Relaxed surfaces of Na3S2Se (P321)

Miller indices refer to the conventional cell with roughly a = 7.6 Å, c = 5.5 Å. A slab's termination, or an adsorbate's site, needn't be the most stable one. Unless it was free, the lattice is the bulk crystal's, which may come from another functional.

A (11-20) slab (18 Na, 12 S and 6 Se atoms), relaxed in r2SCAN+rVV10 with the first 12 atoms held:
36
Lattice="5.4426 0 0 0 13.2738 0 0 0 25.3086" pbc="T T F"
Na 2.721 6.637 11.242
Na 2.721 2.031 11.555
Na 2.721 11.242 11.555
S 1.067 0 12.728
S 4.375 0 12.728
S 1.552 4.425 12.728
Se 3.84 4.425 12.728
Se 1.603 8.849 12.728
S 3.89 8.849 12.728
Na 0 6.637 13.882
Na 0 2.319 14.067
Na 0 10.955 14.067
Na 2.721 0 7.661
Na 2.777 4.613 7.961
Na 2.666 8.661 7.961
Se 1.393 2.246 8.62
Se 4.05 11.027 8.62
S 1.06 6.633 8.89
S 4.382 6.641 8.89
S 3.69 2.202 9.027
S 1.753 11.071 9.027
Na 0 0 10.026
Na 5.423 4.295 10.235
Na 0.02 8.979 10.235
Na 2.721 0 15.091
Na 2.701 4.602 15.375
Na 2.742 8.672 15.375
S 3.971 2.216 16.443
S 1.472 11.058 16.443
S 1.075 6.628 16.54
S 4.367 6.646 16.54
Se 1.715 2.207 16.811
Se 3.727 11.067 16.811
Na 0 0 17.417
Na 5.387 4.331 17.568
Na 0.055 8.943 17.568

A (10-12) slab (30 Na, 20 S and 10 Se atoms), relaxed in r2SCAN+rVV10:
60
Lattice="7.6636 0 0 0 14.3463 0 0 0 26.8663" pbc="T T F"
S 7.635 1.989 7.569
Na 1.372 4.267 7.835
Na 2.695 11.516 7.94
Se 0.015 6.811 8.123
Na 4.987 2.173 8.242
S 3.794 14.007 8.163
Na 6.399 9.277 8.53
Se 0.057 11.647 8.589
S 3.797 4.612 8.983
Na 1.019 14.249 9.055
Na 2.656 7.247 9.254
S 7.625 2.518 9.598
S 3.892 9.789 9.842
Na 5.388 12.362 9.957
Na 6.383 5.009 10.053
Se 3.761 0.43 10.299
S 0.044 7.52 10.296
Na 1.145 10.325 10.884
Na 2.457 2.963 11.023
Se 3.803 5.547 11.217
S 0.024 12.958 11.541
Na 6.278 1.197 11.756
Na 5.189 8.084 11.774
S 3.859 10.661 11.791
S 7.64 3.74 12.455
Na 1.326 6.257 12.553
Na 2.724 13.317 12.631
S 3.82 1.57 13.099
Se 0.009 8.816 13.171
Na 4.97 4.13 13.433
Na 6.191 11.303 13.433
Se 0.009 13.789 13.695
S 3.82 6.69 13.767
Na 2.724 9.288 14.236
Na 1.326 2.002 14.313
S 7.64 4.519 14.411
Na 5.189 0.175 15.093
Na 6.278 7.062 15.111
S 3.859 11.944 15.075
S 0.024 9.648 15.326
Se 3.803 2.713 15.649
Na 2.457 5.297 15.843
Na 1.145 12.28 15.982
S 0.044 0.739 16.57
Se 3.761 7.83 16.567
Na 6.383 3.25 16.813
Na 5.388 10.244 16.909
S 3.892 12.816 17.024
S 7.625 5.741 17.268
Na 2.656 1.012 17.612
Na 1.019 8.357 17.812
S 3.797 3.647 17.883
Se 0.057 10.958 18.277
Na 6.399 13.328 18.336
Na 4.987 6.086 18.625
Se 0.015 1.449 18.743
S 3.794 8.598 18.703
Na 2.695 11.089 18.926
Na 1.372 3.992 19.032
S 7.635 6.27 19.297

A (11-20) slab (36 Na, 24 S and 12 Se atoms), relaxed in r2SCAN+rVV10 with the first 30 atoms held:
72
Lattice="5.4426 0 0 0 26.5475 0 0 0 26.3154" pbc="T T F"
Na 2.721 6.637 11.242
Na 2.721 19.911 11.242
Na 2.721 2.031 11.555
Na 2.721 11.242 11.555
Na 2.721 15.305 11.555
Na 2.721 24.516 11.555
S 1.067 0 12.728
S 4.375 0 12.728
S 1.552 4.425 12.728
Se 3.84 4.425 12.728
Se 1.603 8.849 12.728
S 3.89 8.849 12.728
S 1.067 13.274 12.728
S 4.375 13.274 12.728
S 1.552 17.698 12.728
Se 3.84 17.698 12.728
Se 1.603 22.123 12.728
S 3.89 22.123 12.728
Na 0 6.637 13.882
Na 0 19.911 13.882
Na 0 2.319 14.067
Na 0 10.955 14.067
Na 0 15.593 14.067
Na 0 24.228 14.067
Na 2.721 0 15.074
Na 2.721 13.274 15.074
Na 2.721 4.605 15.387
Na 2.721 8.668 15.387
Na 2.721 17.879 15.387
Na 2.721 21.942 15.387
Na 2.721 0.001 7.645
Na 2.76 4.604 7.941
Na 2.593 8.663 7.904
Na 2.848 17.892 7.912
Na 2.682 21.947 7.938
Se 1.397 2.238 8.627
Se 4.045 24.314 8.627
Se 3.79 11.03 8.82
Se 1.655 15.518 8.824
S 1.036 6.602 8.919
S 4.357 6.635 8.872
S 1.085 19.918 8.865
S 4.406 19.952 8.913
S 3.694 2.202 9.031
S 1.748 24.35 9.031
S 1.551 10.975 9.057
S 3.893 15.571 9.051
Na 0.003 13.272 9.776
Na 0 -0.001 10.014
Na 5.41 4.283 10.22
Na 5.39 8.945 10.204
Na 0.052 17.614 10.225
Na 0.031 22.262 10.22
S 3.981 2.218 16.435
S 1.466 24.33 16.447
S 1.413 11.123 16.549
S 3.956 15.443 16.468
S 4.368 19.907 16.546
S 4.122 6.643 16.628
S 1.077 19.89 16.566
S 1.392 6.665 16.69
Se 1.726 2.214 16.812
Na 0.018 8.876 16.779
Se 1.703 15.459 16.848
Se 3.72 24.341 16.821
Se 3.609 10.943 17.149
Na 0 0.011 17.395
Na 5.429 4.417 17.421
Na 5.382 13.292 17.495
Na 5.383 17.595 17.564
Na 0.045 22.22 17.561
Na 2.833 8.037 18.455

A (11-20) slab (36 Na, 24 S and 12 Se atoms), relaxed in r2SCAN+rVV10 with the first 30 atoms held:
72
Lattice="5.4426 0 0 0 26.5475 0 0 0 26.3154" pbc="T T F"
Na 2.721 6.637 11.242
Na 2.721 19.911 11.242
Na 2.721 2.031 11.555
Na 2.721 11.242 11.555
Na 2.721 15.305 11.555
Na 2.721 24.516 11.555
S 1.067 0 12.728
S 4.375 0 12.728
S 1.552 4.425 12.728
Se 3.84 4.425 12.728
Se 1.603 8.849 12.728
S 3.89 8.849 12.728
S 1.067 13.274 12.728
S 4.375 13.274 12.728
S 1.552 17.698 12.728
Se 3.84 17.698 12.728
Se 1.603 22.123 12.728
S 3.89 22.123 12.728
Na 0 6.637 13.882
Na 0 19.911 13.882
Na 0 2.319 14.067
Na 0 10.955 14.067
Na 0 15.593 14.067
Na 0 24.228 14.067
Na 2.721 0 15.074
Na 2.721 13.274 15.074
Na 2.721 4.605 15.387
Na 2.721 8.668 15.387
Na 2.721 17.879 15.387
Na 2.721 21.942 15.387
Na 2.722 0.002 7.647
Na 2.753 4.612 7.935
Na 2.576 8.677 7.906
Na 2.859 17.884 7.915
Na 2.686 21.942 7.938
Se 1.403 2.24 8.635
Se 4.041 24.316 8.632
Se 3.786 11.032 8.796
Se 1.657 15.52 8.807
S 1.03 6.6 8.929
S 4.349 6.632 8.881
S 1.089 19.921 8.869
S 4.41 19.955 8.915
S 3.696 2.206 9.035
S 1.748 24.354 9.033
S 1.545 10.966 9.09
S 3.895 15.574 9.07
Na 0.002 13.271 9.713
Na 0.002 26.543 10.008
Na 5.405 4.288 10.203
Na 5.375 8.97 10.177
Na 0.06 17.597 10.218
Na 0.033 22.255 10.215
S 3.982 2.233 16.446
S 3.971 15.432 16.482
S 1.465 24.339 16.453
S 1.436 11.089 16.584
S 1.076 19.894 16.57
S 4.367 19.911 16.558
S 4.097 6.641 16.713
Na 0.012 8.874 16.68
Se 1.73 2.223 16.82
S 1.4 6.663 16.771
Se 3.717 24.35 16.826
Se 1.72 15.455 16.866
Se 3.651 10.933 17.163
Na 0.001 0.01 17.396
Na 5.423 4.386 17.49
Na 5.409 13.293 17.496
Na 5.39 17.595 17.561
Na 0.043 22.223 17.561
Na 2.812 8.264 18.443

A (10-11) slab (36 Na, 24 S and 12 Se atoms), relaxed in r2SCAN+rVV10 with the first 26 atoms held:
72
Lattice="9.3996 0 0 3.1514 13.9958 0 0 0 27.4455" pbc="T T F"
Na 2.559 6.966 11.618
Na 8.835 13.964 11.618
Se 10.355 4.623 12.156
Se 7.231 11.621 12.156
Na 8.486 2.322 12.252
Na 5.362 9.32 12.252
Na 2.815 2.541 12.907
S 5.685 2.538 12.898
S 2.561 9.536 12.898
Na 9.09 9.539 12.907
S 0.926 0.413 13.52
S 7.202 7.411 13.52
Na 5.211 5.259 13.723
Na 11.487 12.257 13.723
S 2.28 5.214 13.925
S 8.556 12.212 13.925
S 6.921 3.09 14.548
Na 8.835 5.229 14.539
S 3.797 10.088 14.548
Na 5.711 12.227 14.539
Na 5.211 0.86 15.193
Na 2.087 7.858 15.193
Se 2.251 1.005 15.289
Se 8.526 8.003 15.289
Na 8.835 1.375 15.827
Na 5.711 8.373 15.827
Na 5.445 12.618 7.7
Se 4.302 10.102 7.798
Se 7.399 3.375 7.853
Na 5.572 1.194 8.297
Na 2.315 7.958 8.287
S 2.657 1.192 8.511
Na 6.121 7.983 8.62
S 8.994 8.215 8.644
Na 9.076 1.236 8.74
S 10.305 13.01 9.182
S 3.997 5.983 9.27
Na 2.041 3.861 9.543
Na 8.451 10.807 9.592
S 5.489 10.748 9.663
S 8.559 3.698 9.799
Na 5.748 3.872 10.233
Na 2.626 10.813 10.192
S 3.714 1.624 10.322
S 10.082 8.727 10.418
Na 8.394 6.392 10.813
Se 5.346 6.611 11.016
Se 11.605 13.542 10.998
Na 5.199 13.462 11.071
Na 8.509 10.73 16.372
Se 10.434 13.013 16.422
Se 4.132 6.076 16.453
Na 2.238 3.664 16.613
S 8.789 3.924 17.016
S 5.779 10.978 17.126
Na 5.892 3.919 17.22
Na 2.811 10.913 17.237
S 4.131 1.731 17.64
Na 8.34 6.528 17.832
S 10.349 8.735 17.781
Na 5.225 13.736 17.947
S 5.495 6.68 18.199
S 11.695 13.594 18.248
Na 8.797 13.716 18.688
S 9.882 4.387 18.799
Na 2.556 6.374 18.835
S 6.811 11.472 18.936
Na 5.034 9.224 19.129
Na 8.084 2.282 19.176
Se 5.168 2.37 19.581
Se 2.204 9.157 19.663
Na 9.008 10.072 19.728

A (01-11) slab (36 Na, 24 S and 12 Se atoms), relaxed in r2SCAN+rVV10 with the first 26 atoms held:
72
Lattice="9.3996 0 0 -3.1514 13.9958 0 0 0 27.4455" pbc="T T F"
Na 5.683 0.032 11.618
Na -0.592 7.03 11.618
S 4.05 2.388 12.117
S 7.174 9.386 12.117
Na 2.211 4.676 12.252
Na 5.335 11.674 12.252
S -0.591 4.46 12.898
Na 5.939 4.457 12.907
Na -0.337 11.455 12.907
S 2.534 11.458 12.898
Se 4.079 6.571 13.559
Se -2.196 13.569 13.559
Na 8.335 1.739 13.723
Na 2.06 8.737 13.723
Se 5.375 1.797 13.886
Se -0.901 8.795 13.886
Na 2.559 1.769 14.539
S 0.645 3.908 14.548
Na 5.683 8.767 14.539
S 3.769 10.906 14.548
Na -1.064 6.138 15.193
Na 2.06 13.136 15.193
S 5.404 5.98 15.328
S -0.871 12.978 15.328
Na 2.559 5.623 15.827
Na 5.683 12.621 15.827
Na 4.244 8.353 7.852
S 4.219 11.018 7.877
S 0.923 3.802 7.977
Na -0.851 5.849 8.231
Na 2.225 12.923 8.251
S 5.644 5.884 8.569
S -0.476 12.698 8.66
Na 6.061 12.999 8.659
Na 2.754 5.615 8.84
Se 1.199 8.062 8.981
Se 7.148 1.024 9.237
Na 5.157 3.19 9.622
Na -1.03 10.145 9.583
Se 2.218 3.08 9.709
Se 5.402 10.229 9.668
Na -0.583 3.128 10.275
S 6.786 5.447 10.334
Na 2.583 10.247 10.323
S 0.614 12.254 10.446
Na 2.072 0.493 10.885
S 8.413 0.367 11.041
S 2.146 7.431 10.98
Na 5.161 7.586 11.049
S 7.272 0.86 16.421
S 1.021 7.951 16.449
Na -0.879 10.305 16.399
Na 5.317 3.212 16.551
S 2.528 3.078 17.002
S 5.83 9.976 17.102
Na 2.885 10.125 17.121
Na -0.372 3.022 17.19
Se 7.109 5.078 17.735
Na 2.109 0.403 17.798
Se 0.978 12.202 17.78
Na 5.216 7.299 17.894
Se 8.593 0.353 18.232
Se 2.133 7.65 18.439
Na -0.729 7.159 18.575
Na 5.709 0.558 18.803
S 3.594 2.536 18.778
S 6.93 9.463 18.872
Na 1.823 4.626 19.22
Na 5.096 11.633 19.203
S -0.901 4.616 19.481
Na 0.353 10.066 19.567
S 2.358 11.828 19.567

A (11-22) slab (30 Na, 20 S and 10 Se atoms), relaxed in r2SCAN+rVV10 with the first 24 atoms held:
60
Lattice="9.3996 0 0 0 13.2738 0 0 0 26.785" pbc="T T F"
Na 8.486 0 11.847
Na 8.335 4.318 11.955
S 0.645 6.637 12.049
Na 8.335 8.956 11.955
Se 5.375 4.425 12.091
S 5.404 8.849 12.132
S 0.926 11.061 12.445
Na 2.815 0 12.537
S 5.685 0 12.528
Se 0.955 2.212 12.486
Na 2.559 4.605 12.719
Na 2.559 8.668 12.719
Na 5.362 6.637 14.066
Na 5.211 2.319 14.173
Na 5.211 10.955 14.173
S 6.921 0 14.268
Se 2.251 11.061 14.31
S 2.28 2.212 14.351
S 7.202 4.425 14.664
S 2.561 6.637 14.747
Se 7.231 8.849 14.705
Na 9.09 6.637 14.756
Na 8.835 2.031 14.938
Na 8.835 11.242 14.938
Na 5.51 13.189 7.668
Se 7.368 2.265 7.894
S 7.335 11.186 7.976
S 2.752 0.072 8.101
Na 9.216 13.239 8.087
Na 8.652 4.605 8.481
Na 2.198 2.23 9.81
S 8.632 2.237 9.823
Na 2.11 11.112 9.82
S 3.856 0.025 9.938
Na 2.389 6.657 9.938
Se 8.609 11.066 9.86
S 4.089 4.464 10.186
S 8.952 6.672 10.212
Se 4.137 8.885 10.212
Na 5.778 2.069 10.393
Na 6.006 6.713 10.404
Na 5.819 11.219 10.396
Na 2.131 13.253 16.206
Na 2.054 4.304 16.292
Na 2.052 8.998 16.396
Se 8.447 4.458 16.603
S 3.703 6.647 16.56
S 8.511 8.879 16.612
Se 3.988 2.153 16.94
S 4.062 11.121 16.89
Na 5.926 13.237 16.922
S 8.827 13.264 16.856
Na 5.595 4.498 17.123
Na 5.62 8.772 17.111
Na 8.131 11.064 18.399
Na 8.081 2.098 18.454
S 0.469 13.226 18.727
S 5.324 2.134 18.792
Se 5.212 11.037 18.875
Na 3.419 0.057 19.103
